Relaxed surfaces of Zr2Ni5Fe2 (C2/m)

Miller indices refer to the conventional cell with roughly a = 4.7 Å, b = 8.2 Å, c = 12.3 Å, beta = 95.8°. A slab's termination, or an adsorbate's site, needn't be the most stable one. Unless it was free, the lattice is the bulk crystal's, which may come from another functional.

A (001) slab (8 Fe, 20 Ni and 8 Zr atoms, net moment 0.5 μB), relaxed in r2SCAN with the first 22 atoms held:
36
Lattice="4.7327 0 0 2.3664 4.1316 0 0 0 37.402" pbc="T T F"
Zr 3.679 0 12.064
Ni 1.285 0 13.541
Ni 2.492 2.059 13.532
Ni 4.859 2.073 13.532
Zr 3.613 0 15.232
Ni 1.305 1.377 15.604
Ni 3.672 2.755 15.604
Ni 3.103 1.377 17.483
Ni 5.47 2.755 17.483
Zr 0.795 0 17.855
Ni 3.124 0 19.547
Ni 1.916 2.059 19.556
Ni 4.283 2.073 19.556
Zr 0.73 0 21.024
Fe 3.084 1.36 21.647
Fe 5.45 2.771 21.647
Fe 4.793 1.36 23.488
Fe 2.427 2.771 23.488
Zr 2.414 0 24.111
Ni 0.021 0 25.587
Ni 1.228 2.059 25.579
Ni 3.595 2.073 25.579
Ni 4.364 0 7.578
Ni 3.151 2.055 7.587
Ni 5.518 2.076 7.587
Zr 1.982 0 8.832
Fe 4.34 1.35 9.631
Fe 1.974 2.782 9.631
Fe 1.335 1.347 11.426
Fe 3.701 2.785 11.426
Zr 2.369 0 27.299
Ni 4.76 1.318 27.663
Ni 2.394 2.814 27.663
Ni 2.001 1.324 29.459
Ni 4.367 2.808 29.459
Zr 4.425 0 29.845

A (001) slab (8 Fe, 20 Ni and 8 Zr atoms), relaxed in r2SCAN:
36
Lattice="4.7327 0 0 2.3664 4.1316 0 0 0 37.2153" pbc="T T F"
Ni 4.398 1.387 7.567
Ni 2.031 2.745 7.567
Zr 2.03 0 7.844
Ni 4.433 0 9.554
Ni 3.19 2.032 9.571
Ni 5.557 2.099 9.571
Zr 2.022 0 11.057
Fe 4.374 1.355 11.66
Fe 2.008 2.777 11.66
Fe 1.327 1.364 13.5
Fe 3.693 2.768 13.5
Zr 3.684 0 14.129
Ni 1.293 0 15.601
Ni 2.498 2.06 15.594
Ni 4.864 2.072 15.594
Zr 3.617 0 17.297
Ni 1.308 1.376 17.668
Ni 3.674 2.755 17.668
Ni 3.101 1.376 19.548
Ni 5.467 2.755 19.548
Zr 0.791 0 19.918
Ni 3.116 0 21.614
Ni 1.91 2.06 21.622
Ni 4.277 2.072 21.622
Zr 0.724 0 23.087
Fe 3.082 1.364 23.715
Fe 5.448 2.768 23.715
Fe 4.767 1.355 25.555
Fe 2.401 2.777 25.555
Zr 2.387 0 26.158
Ni 1.218 2.032 27.644
Ni 3.585 2.099 27.644
Ni 4.708 0 27.662
Zr 2.379 0 29.372
Ni 4.744 1.386 29.648
Ni 2.377 2.745 29.648
